Relaxed point defects in NaAsSi5Ca5Cr4O24 (I-4c2)

Each is one defect in a periodic cell, named by the atoms that it adds and removes. Nearby atoms may have rearranged, and its site needn't be the most stable one. Unless it was free, the lattice is the bulk crystal's, which may come from another functional.

One O vacancy (As2Ca10Cr8Na2O47Si10), relaxed in r2SCAN+U:
79
Lattice="6.0201 6.0201 -6.0119 6.0201 6.0201 6.0119 6.0201 -6.0201 6.0119" pbc="T T T"
O 8.498 6.504 -3.34
Na 6.029 5.943 -2.978
O 5.539 3.552 -2.64
O 9.487 4.164 -2.039
Si 4.509 3.007 -1.498
Ca 7.515 2.984 -1.528
Si 10.533 3.024 -1.479
Cr 9.048 6.038 -1.507
Ca 10.536 9.067 -1.5
O 7.187 5.396 -1.028
O 9.535 1.856 -0.87
O 8.538 7.883 -0.925
O 5.541 2.449 -0.338
O 11.581 3.56 -0.318
As 11.947 0.176 0.078
O 3.567 0.487 0.357
O 9.617 5.545 0.355
O 7.866 3.5 0.936
O 10.164 9.513 0.941
O 12.628 10.904 1.047
O 5.379 4.863 1.069
Ca 2.972 -1.485 1.512
Si 9.018 -1.494 1.507
Si 3.01 1.51 1.519
Cr 6.013 3.003 1.528
Si 9.043 4.508 1.5
Ca 9.047 7.522 1.548
Cr 12.022 9.062 1.515
Ca 8.884 1.506 1.561
Cr 12.075 3.108 1.554
O 5.424 -1.135 1.977
O 6.571 1.146 1.974
O 10.186 3.427 2.041
O 12.607 4.901 1.98
O 11.462 7.179 1.978
O 4.152 2.558 2.076
O 13.885 8.579 2.071
O 9.583 -0.436 2.634
O 8.52 5.526 2.655
Si 6.003 0 3.013
Na 6.027 6 3.05
Si 12.023 6.051 3.026
O 12.501 2.486 3.351
O 6.491 3.53 3.359
O 14.559 4.171 3.942
O 9.499 7.877 3.947
O 7.159 -0.567 4.036
O 4.871 0.583 4.049
O 8.55 1.858 3.951
O 10.891 5.437 4.039
O 13.171 6.613 4.052
Ca 7.517 -3.032 4.492
Cr 9.01 -0.006 4.495
Si 7.512 3.014 4.521
Ca 10.524 3.03 4.502
Si 13.535 3.02 4.516
Cr 9.01 6.01 4.506
Cr 15.051 6.031 4.509
O 16.879 5.399 4.948
O 7.185 6.626 4.936
O 10.876 0.632 4.964
O 9.5 -1.853 5.082
O 8.551 4.156 5.088
O 6.483 2.444 5.674
O 12.497 3.574 5.669
Ca 6.028 0.043 6.013
As 12.038 0.01 6.033
Ca 12.013 6.017 6.011
O 8.456 0.479 6.363
O 14.459 5.557 6.37
O 10.173 2.539 6.949
O 7.856 -3.488 6.97
O 12.663 1.174 7.092
Ca 9.023 -1.483 7.55
Si 9.012 1.519 7.522
Cr 12.015 3.038 7.548
O 13.89 3.495 8.096
O 9.54 0.494 8.674
O 11.55 2.505 9.383
